Relaxed structures from a DFT study of interstitial Cr at the Frank partial of interstitial type in Si (Fd-3m)

They can include metastable forms and reference structures, such as a clean host or a free molecule. Learned potentials proposed many of the starting structures, and made any amorphous part.

The defect in the dipole's cell (CrSi624, charge +1, net moment 5 μB), relaxed in r2SCAN:
625
Lattice="20.0514 -20.3168 -0.0005 20.2121 20.3168 -0.0013 0 0 15.3992" pbc="T T T"
Si 25.357 -12.398 0.018
Si 18.648 -9.764 0.017
Si 14.118 -9.168 0.003
Si 20.897 -9.016 0.037
Si 14.136 -6.775 0.041
Si 25.544 6.814 0.02
Si 18.797 9.016 0.035
Si 21.044 9.769 0.014
Si 14.342 12.383 0.011
Si 25.371 -10.056 0.055
Si 27.656 -9.53 0.098
Si 27.652 -7.149 0.112
Si 20.921 -6.665 0.075
Si 29.92 -6.582 0.119
Si 23.2 -5.978 0.095
Si 16.37 -5.903 0.065
Si 23.241 -3.602 0.134
Si 16.384 -3.523 0.115
Si 11.802 -2.814 0.117
Si 18.662 -2.743 0.124
Si 21.024 2.748 0.12
Si 27.892 2.819 0.128
Si 23.296 3.535 0.104
Si 16.449 3.598 0.136
Si 23.318 5.917 0.059
Si 16.493 5.974 0.096
Si 9.776 6.556 0.128
Si 18.77 6.665 0.074
Si 12.041 7.135 0.115
Si 12.039 9.516 0.097
Si 14.324 10.042 0.053
Si 29.938 -4.191 0.153
Si 25.527 -2.897 0.159
Si 18.711 -0.371 0.188
Si 20.986 0.375 0.186
Si 14.164 2.889 0.164
Si 9.757 4.159 0.174
Si 25.517 -0.474 0.27
Si 14.177 0.468 0.276
Si 11.916 -0.299 0.423
Si 27.778 0.283 0.418
Si 8.305 -1.341 1.471
Si 31.356 1.291 1.453
Si 6.017 -1.139 1.596
Si 33.769 -1.122 1.638
Si 33.657 1.145 1.619
Si 19.752 -19.152 1.75
Si 35.876 -1.957 1.727
Si 5.956 1.123 1.653
Si 3.846 1.953 1.738
Si 37.817 1.974 1.732
Si 22.095 18.346 1.731
Si 19.948 19.154 1.749
Si 17.562 -16.001 1.838
Si 6.388 -4.767 1.839
Si 8.507 -3.636 1.838
Si 22.134 16.005 1.833
Si 24.118 -16.065 1.868
Si 19.756 -15.208 1.855
Si 26.442 -13.256 1.942
Si 13.079 -13.213 1.866
Si 19.753 -12.877 1.897
Si 15.266 -12.237 1.889
Si 21.988 -12.15 1.918
Si 15.273 -9.878 1.925
Si 10.81 -9.567 1.887
Si 17.503 -9.023 1.945
Si 10.857 -7.19 1.884
Si 33.342 -4.764 1.882
Si 35.632 -4.256 1.865
Si 31.174 3.653 1.863
Si 6.362 4.736 1.896
Si 33.31 4.771 1.861
Si 26.693 6.095 1.949
Si 28.824 7.239 1.86
Si 22.192 9.032 1.943
Si 28.881 9.614 1.88
Si 24.418 9.894 1.921
Si 17.708 12.148 1.916
Si 24.431 12.25 1.884
Si 19.941 12.88 1.895
Si 13.258 13.232 1.935
Si 26.614 13.224 1.863
Si 19.941 15.211 1.851
Si 28.74 -10.447 2.027
Si 22.008 -9.816 1.959
Si 24.283 -9.192 1.982
Si 31.004 -7.506 2.033
Si 24.302 -6.83 2.017
Si 17.52 -6.66 1.986
Si 26.582 -6.222 2.042
Si 12.98 -6.031 1.968
Si 19.783 -5.886 2.004
Si 12.969 -3.596 2.032
Si 19.815 -3.521 2.045
Si 15.23 -2.74 2.047
Si 24.44 2.757 2.036
Si 19.878 3.527 2.044
Si 26.671 3.675 1.982
Si 19.911 5.891 2.003
Si 13.107 6.201 2.043
Si 22.171 6.671 1.982
Si 15.387 6.819 2.018
Si 8.694 7.49 2.038
Si 15.411 9.181 1.981
Si 17.685 9.813 1.958
Si 10.956 10.433 2.027
Si 26.61 -3.817 2.074
Si 28.895 -3.221 2.109
Si 22.103 -2.79 2.062
Si 22.127 -0.412 2.119
Si 17.572 0.418 2.12
Si 17.592 2.794 2.064
Si 10.792 3.152 2.133
Si 13.07 3.794 2.079
Si 15.306 -0.345 2.174
Si 24.395 0.358 2.163
Si 28.815 -0.786 2.401
Si 10.88 0.715 2.422
Si 30.952 -0.202 3.27
Si 8.83 -0.071 3.334
Cr 29.847 1.921 3.442
Si 5.041 -1.929 3.543
Si 34.662 1.939 3.549
Si 32.685 -1.699 3.596
Si 2.886 -1.161 3.646
Si 36.815 1.161 3.645
Si 7.156 1.593 3.573
Si 20.762 -18.347 3.68
Si 36.851 -1.152 3.663
Si 2.848 1.151 3.662
Si 18.939 18.349 3.679
Si 20.832 -16.005 3.775
Si 23.049 -15.266 3.796
Si 16.476 -15.23 3.771
Si 23.078 -12.953 3.84
Si 16.433 -12.909 3.81
Si 18.646 -12.102 3.826
Si 11.964 -10.202 3.817
Si 9.709 -6.54 3.801
Si 5.185 -4.217 3.754
Si 9.73 -4.151 3.786
Si 32.265 -3.952 3.818
Si 7.445 3.878 3.818
Si 34.52 4.227 3.769
Si 29.935 4.359 3.836
Si 29.992 6.697 3.796
Si 32.153 7.76 3.797
Si 27.738 10.253 3.815
Si 21.052 12.109 3.824
Si 27.785 12.617 3.793
Si 23.263 12.921 3.806
Si 16.618 12.95 3.838
Si 23.229 15.241 3.764
Si 16.65 15.264 3.794
Si 18.865 16.006 3.772
Si 25.358 -12.397 3.868
Si 25.373 -10.054 3.905
Si 18.65 -9.761 3.867
Si 27.658 -9.528 3.949
Si 14.126 -9.154 3.853
Si 20.899 -9.012 3.887
Si 14.139 -6.766 3.891
Si 20.924 -6.661 3.926
Si 23.205 -5.973 3.945
Si 16.373 -5.898 3.915
Si 23.318 5.917 3.913
Si 16.493 5.974 3.946
Si 18.771 6.666 3.925
Si 25.548 6.8 3.889
Si 18.797 9.016 3.886
Si 25.575 9.19 3.851
Si 12.039 9.516 3.948
Si 21.044 9.769 3.865
Si 14.324 10.044 3.905
Si 14.341 12.386 3.867
Si 27.655 -7.146 3.965
Si 29.923 -6.574 3.976
Si 29.942 -4.177 4.018
Si 23.248 -3.594 3.984
Si 16.385 -3.52 3.965
Si 25.538 -2.886 4.009
Si 11.802 -2.815 3.968
Si 18.663 -2.741 3.974
Si 18.712 -0.369 4.037
Si 20.988 0.376 4.036
Si 21.028 2.748 3.974
Si 14.164 2.889 4.014
Si 27.754 3.034 3.976
Si 23.301 3.537 3.963
Si 16.449 3.599 3.986
Si 9.758 4.159 4.024
Si 9.776 6.556 3.979
Si 12.041 7.135 3.966
Si 25.538 -0.453 4.108
Si 14.176 0.468 4.126
Si 11.916 -0.299 4.273
Si 27.829 0.265 4.271
Si 8.304 -1.341 5.321
Si 6.017 -1.139 5.446
Si 31.429 1.307 5.35
Si 5.956 1.122 5.503
Si 33.709 1.14 5.454
Si 19.75 -19.152 5.6
Si 35.879 -1.962 5.601
Si 33.776 -1.122 5.552
Si 3.846 1.953 5.588
Si 37.815 1.975 5.583
Si 22.094 18.346 5.581
Si 19.948 19.154 5.6
Si 24.118 -16.065 5.718
Si 17.564 -16.001 5.691
Si 19.758 -15.207 5.706
Si 13.083 -13.208 5.722
Si 19.755 -12.876 5.747
Si 15.268 -12.234 5.739
Si 10.81 -9.568 5.745
Si 10.857 -7.191 5.738
Si 6.388 -4.768 5.689
Si 35.634 -4.26 5.719
Si 8.507 -3.636 5.688
Si 31.177 3.645 5.687
Si 6.362 4.736 5.746
Si 33.305 4.78 5.691
Si 28.882 9.612 5.747
Si 24.43 12.25 5.735
Si 19.941 12.88 5.745
Si 26.614 13.224 5.715
Si 19.94 15.211 5.702
Si 22.134 16.005 5.684
Si 26.442 -13.256 5.792
Si 21.989 -12.148 5.768
Si 15.274 -9.875 5.775
Si 22.01 -9.813 5.809
Si 24.286 -9.187 5.832
Si 17.503 -9.021 5.795
Si 17.52 -6.659 5.836
Si 12.98 -6.032 5.82
Si 33.344 -4.764 5.758
Si 26.697 6.079 5.829
Si 22.171 6.671 5.836
Si 28.826 7.235 5.755
Si 22.192 9.032 5.794
Si 15.411 9.182 5.833
Si 17.685 9.813 5.808
Si 24.418 9.894 5.774
Si 17.708 12.148 5.767
Si 13.258 13.232 5.798
Si 28.74 -10.447 5.878
Si 31.004 -7.506 5.888
Si 24.308 -6.824 5.867
Si 26.588 -6.208 5.891
Si 19.783 -5.885 5.854
Si 26.625 -3.8 5.926
Si 12.969 -3.596 5.883
Si 19.815 -3.521 5.894
Si 22.104 -2.791 5.912
Si 15.23 -2.74 5.897
Si 17.592 2.793 5.914
Si 24.435 2.751 5.905
Si 19.878 3.527 5.896
Si 13.07 3.794 5.929
Si 19.911 5.891 5.854
Si 13.107 6.201 5.894
Si 15.387 6.819 5.868
Si 8.694 7.49 5.888
Si 10.956 10.433 5.877
Si 28.908 -3.174 5.982
Si 22.134 -0.414 5.964
Si 15.306 -0.345 6.023
Si 17.572 0.417 5.97
Si 24.404 0.352 6.015
Si 10.792 3.152 5.983
Si 26.669 3.65 5.952
Si 28.822 -0.741 6.283
Si 10.88 0.715 6.272
Si 8.829 -0.071 7.184
Si 30.861 0.054 7.207
Si 5.04 -1.929 7.393
Si 32.541 -1.602 7.445
Si 7.155 1.593 7.423
Si 34.664 1.935 7.411
Si 20.761 -18.346 7.53
Si 2.886 -1.161 7.496
Si 36.864 -1.149 7.524
Si 2.847 1.152 7.512
Si 36.818 1.164 7.501
Si 18.946 18.348 7.534
Si 20.833 -16.004 7.626
Si 23.049 -15.266 7.646
Si 16.464 -15.232 7.618
Si 5.185 -4.218 7.605
Si 9.73 -4.15 7.637
Si 29.96 4.155 7.644
Si 34.506 4.225 7.609
Si 29.991 6.552 7.65
Si 32.123 7.718 7.648
Si 27.784 12.621 7.647
Si 23.229 15.241 7.614
Si 16.651 15.262 7.648
Si 18.865 16.006 7.624
Si 23.078 -12.953 7.69
Si 16.432 -12.91 7.66
Si 25.358 -12.397 7.718
Si 18.645 -12.103 7.676
Si 11.957 -10.233 7.668
Si 18.65 -9.762 7.717
Si 14.118 -9.167 7.703
Si 20.898 -9.014 7.737
Si 14.136 -6.775 7.741
Si 9.709 -6.539 7.653
Si 32.252 -3.89 7.667
Si 7.445 3.878 7.668
Si 18.797 9.016 7.736
Si 25.573 9.195 7.706
Si 21.044 9.769 7.716
Si 27.735 10.259 7.673
Si 21.052 12.109 7.674
Si 14.342 12.384 7.723
Si 16.619 12.949 7.69
Si 23.263 12.92 7.657
Si 25.373 -10.053 7.755
Si 27.657 -9.526 7.798
Si 27.654 -7.144 7.814
Si 20.923 -6.663 7.775
Si 29.92 -6.571 7.827
Si 23.202 -5.975 7.795
Si 16.371 -5.903 7.765
Si 23.244 -3.599 7.834
Si 16.384 -3.523 7.814
Si 11.802 -2.815 7.818
Si 18.663 -2.743 7.824
Si 21.024 2.747 7.828
Si 27.894 2.817 7.828
Si 23.295 3.534 7.825
Si 16.45 3.598 7.836
Si 23.32 5.915 7.766
Si 16.493 5.974 7.796
Si 9.776 6.555 7.828
Si 18.771 6.665 7.776
Si 25.548 6.807 7.752
Si 12.04 7.135 7.815
Si 12.039 9.516 7.799
Si 14.323 10.043 7.757
Si 29.941 -4.175 7.874
Si 25.531 -2.892 7.86
Si 18.714 -0.371 7.885
Si 20.991 0.374 7.884
Si 14.164 2.889 7.864
Si 9.757 4.159 7.874
Si 25.518 -0.469 7.972
Si 14.177 0.468 7.976
Si 11.916 -0.299 8.123
Si 27.776 0.295 8.119
Si 8.305 -1.34 9.171
Si 31.393 1.345 9.181
Si 6.018 -1.138 9.295
Si 33.679 1.138 9.307
Si 35.853 -1.955 9.441
Si 33.743 -1.123 9.369
Si 5.954 1.123 9.353
Si 3.844 1.953 9.438
Si 37.817 1.976 9.437
Si 22.097 18.348 9.432
Si 19.752 -19.15 9.452
Si 17.559 -15.999 9.538
Si 6.388 -4.766 9.54
Si 8.507 -3.636 9.539
Si 31.187 3.641 9.545
Si 33.303 4.777 9.545
Si 22.133 16.007 9.533
Si 19.951 19.156 9.454
Si 24.118 -16.065 9.569
Si 19.754 -15.207 9.554
Si 26.442 -13.256 9.642
Si 13.081 -13.213 9.569
Si 19.754 -12.876 9.597
Si 15.264 -12.235 9.588
Si 21.989 -12.148 9.618
Si 15.273 -9.878 9.625
Si 10.809 -9.577 9.591
Si 17.502 -9.023 9.645
Si 10.858 -7.197 9.586
Si 33.335 -4.743 9.596
Si 35.629 -4.255 9.568
Si 6.362 4.736 9.596
Si 28.838 7.207 9.585
Si 22.192 9.031 9.645
Si 28.888 9.589 9.588
Si 24.417 9.895 9.628
Si 17.708 12.147 9.617
Si 24.43 12.251 9.587
Si 19.941 12.88 9.595
Si 13.254 13.248 9.643
Si 26.614 13.225 9.567
Si 19.941 15.211 9.553
Si 28.74 -10.446 9.727
Si 22.01 -9.813 9.658
Si 24.285 -9.187 9.682
Si 31.003 -7.503 9.737
Si 24.307 -6.824 9.717
Si 17.519 -6.661 9.685
Si 26.588 -6.208 9.741
Si 12.979 -6.035 9.669
Si 19.782 -5.887 9.704
Si 12.969 -3.598 9.732
Si 19.814 -3.523 9.744
Si 15.23 -2.741 9.746
Si 24.462 2.745 9.747
Si 19.876 3.526 9.748
Si 26.721 3.607 9.738
Si 19.912 5.89 9.704
Si 26.715 6.047 9.667
Si 13.107 6.2 9.743
Si 22.172 6.67 9.687
Si 15.387 6.818 9.718
Si 8.694 7.491 9.738
Si 15.411 9.18 9.683
Si 17.684 9.813 9.658
Si 10.955 10.435 9.727
Si 26.623 -3.8 9.775
Si 28.902 -3.159 9.828
Si 22.101 -2.792 9.762
Si 22.124 -0.416 9.818
Si 17.573 0.416 9.818
Si 17.591 2.792 9.765
Si 10.791 3.152 9.833
Si 13.069 3.794 9.779
Si 15.307 -0.346 9.872
Si 24.388 0.348 9.869
Si 28.815 -0.719 10.118
Si 10.88 0.714 10.122
Si 8.829 -0.07 11.033
Si 30.862 0.068 11.036
Si 5.043 -1.926 11.242
Si 32.537 -1.596 11.284
Si 2.889 -1.159 11.346
Si 36.809 1.164 11.349
Si 7.155 1.593 11.272
Si 34.655 1.933 11.253
Si 20.758 -18.345 11.383
Si 36.849 -1.149 11.364
Si 2.845 1.153 11.364
Si 18.935 18.349 11.38
Si 20.829 -16.004 11.476
Si 23.046 -15.266 11.496
Si 16.464 -15.233 11.469
Si 23.078 -12.953 11.54
Si 16.43 -12.911 11.509
Si 18.643 -12.104 11.526
Si 11.956 -10.236 11.516
Si 9.709 -6.544 11.501
Si 5.183 -4.214 11.454
Si 9.73 -4.153 11.486
Si 32.249 -3.883 11.516
Si 7.445 3.878 11.517
Si 29.959 4.161 11.491
Si 34.508 4.223 11.46
Si 29.987 6.553 11.5
Si 32.121 7.715 11.495
Si 27.741 10.244 11.515
Si 21.051 12.11 11.523
Si 27.787 12.611 11.493
Si 23.261 12.925 11.505
Si 16.617 12.951 11.538
Si 23.227 15.244 11.463
Si 16.649 15.265 11.495
Si 18.864 16.007 11.472
Si 25.357 -12.397 11.567
Si 25.372 -10.054 11.604
Si 18.649 -9.763 11.566
Si 27.657 -9.527 11.648
Si 14.117 -9.169 11.552
Si 20.897 -9.015 11.586
Si 14.135 -6.777 11.59
Si 20.922 -6.664 11.625
Si 23.201 -5.976 11.645
Si 16.37 -5.904 11.614
Si 23.325 5.91 11.613
Si 16.492 5.972 11.645
Si 18.769 6.665 11.624
Si 25.559 6.787 11.589
Si 18.796 9.016 11.585
Si 25.579 9.18 11.55
Si 12.039 9.514 11.647
Si 21.042 9.77 11.564
Si 14.322 10.047 11.605
Si 14.339 12.39 11.567
Si 27.653 -7.145 11.662
Si 29.918 -6.567 11.674
Si 29.937 -4.17 11.716
Si 23.242 -3.6 11.683
Si 16.383 -3.524 11.664
Si 25.528 -2.892 11.709
Si 11.802 -2.816 11.667
Si 18.661 -2.743 11.673
Si 18.711 -0.372 11.737
Si 20.985 0.373 11.736
Si 21.033 2.746 11.674
Si 27.89 2.822 11.671
Si 14.162 2.888 11.713
Si 23.31 3.529 11.665
Si 16.447 3.597 11.685
Si 9.757 4.159 11.723
Si 9.776 6.556 11.678
Si 12.041 7.134 11.664
Si 25.516 -0.469 11.82
Si 14.177 0.467 11.825
Si 11.916 -0.3 11.972
Si 27.773 0.301 11.963
Si 8.306 -1.34 13.02
Si 31.387 1.345 13.017
Si 6.018 -1.138 13.146
Si 33.74 -1.123 13.211
Si 5.957 1.123 13.203
Si 33.673 1.139 13.154
Si 19.743 -19.15 13.303
Si 35.85 -1.955 13.288
Si 3.847 1.953 13.288
Si 37.805 1.975 13.288
Si 22.097 18.348 13.279
Si 19.951 19.156 13.296
Si 24.118 -16.064 13.418
Si 17.556 -16 13.389
Si 19.752 -15.208 13.406
Si 13.081 -13.213 13.416
Si 19.753 -12.877 13.447
Si 15.263 -12.236 13.437
Si 10.81 -9.578 13.44
Si 10.858 -7.198 13.436
Si 6.388 -4.766 13.386
Si 33.335 -4.743 13.442
Si 35.629 -4.255 13.416
Si 8.507 -3.635 13.386
Si 31.187 3.64 13.39
Si 6.362 4.736 13.445
Si 33.302 4.777 13.394
Si 28.839 7.206 13.436
Si 28.888 9.588 13.44
Si 24.429 12.253 13.43
Si 19.941 12.88 13.444
Si 26.613 13.227 13.41
Si 19.94 15.211 13.401
Si 22.133 16.007 13.383
Si 26.442 -13.256 13.491
Si 21.988 -12.15 13.467
Si 15.273 -9.878 13.474
Si 22.009 -9.815 13.508
Si 24.284 -9.189 13.531
Si 17.502 -9.023 13.494
Si 17.519 -6.661 13.535
Si 12.979 -6.035 13.518
Si 26.716 6.047 13.518
Si 22.17 6.67 13.53
Si 22.191 9.032 13.491
Si 15.411 9.18 13.53
Si 17.684 9.813 13.507
Si 24.415 9.898 13.464
Si 17.708 12.148 13.465
Si 13.254 13.247 13.49
Si 28.74 -10.447 13.576
Si 31.003 -7.508 13.579
Si 24.305 -6.826 13.566
Si 26.585 -6.212 13.59
Si 19.781 -5.887 13.553
Si 26.619 -3.805 13.623
Si 12.969 -3.599 13.582
Si 19.813 -3.523 13.594
Si 22.1 -2.793 13.611
Si 15.23 -2.741 13.596
Si 24.464 2.745 13.597
Si 17.59 2.792 13.612
Si 19.876 3.526 13.591
Si 26.724 3.606 13.587
Si 13.069 3.794 13.629
Si 19.911 5.89 13.551
Si 13.107 6.2 13.593
Si 15.387 6.818 13.566
Si 8.694 7.49 13.588
Si 10.956 10.431 13.574
Si 28.897 -3.169 13.673
Si 22.124 -0.416 13.668
Si 15.305 -0.346 13.723
Si 24.39 0.348 13.718
Si 17.571 0.416 13.669
Si 10.791 3.152 13.682
Si 28.8 -0.731 13.956
Si 10.88 0.715 13.971
Si 8.83 -0.071 14.884
Si 30.852 0.045 14.857
Si 5.041 -1.929 15.092
Si 32.537 -1.604 15.128
Si 7.157 1.593 15.123
Si 34.637 1.93 15.107
Si 20.762 -18.346 15.229
Si 2.886 -1.161 15.196
Si 36.862 -1.149 15.202
Si 2.848 1.151 15.211
Si 36.799 1.164 15.204
Si 18.946 18.348 15.225
Si 20.832 -16.005 15.324
Si 23.048 -15.267 15.345
Si 16.461 -15.235 15.322
Si 9.708 -6.538 15.348
Si 5.185 -4.218 15.303
Si 9.73 -4.149 15.334
Si 29.963 4.151 15.343
Si 34.501 4.221 15.312
Si 32.124 7.717 15.344
Si 27.784 12.623 15.339
Si 23.229 15.241 15.313
Si 16.65 15.264 15.342
Si 18.865 16.007 15.321
Si 23.078 -12.954 15.389
Si 16.43 -12.912 15.358
Si 18.643 -12.105 15.375
Si 11.957 -10.234 15.366
Si 32.249 -3.892 15.365
Si 7.445 3.878 15.367
Si 29.994 6.551 15.351
Si 25.571 9.2 15.391
Si 27.734 10.261 15.355
Si 21.052 12.109 15.372
Si 23.263 12.92 15.354
Si 16.618 12.95 15.387
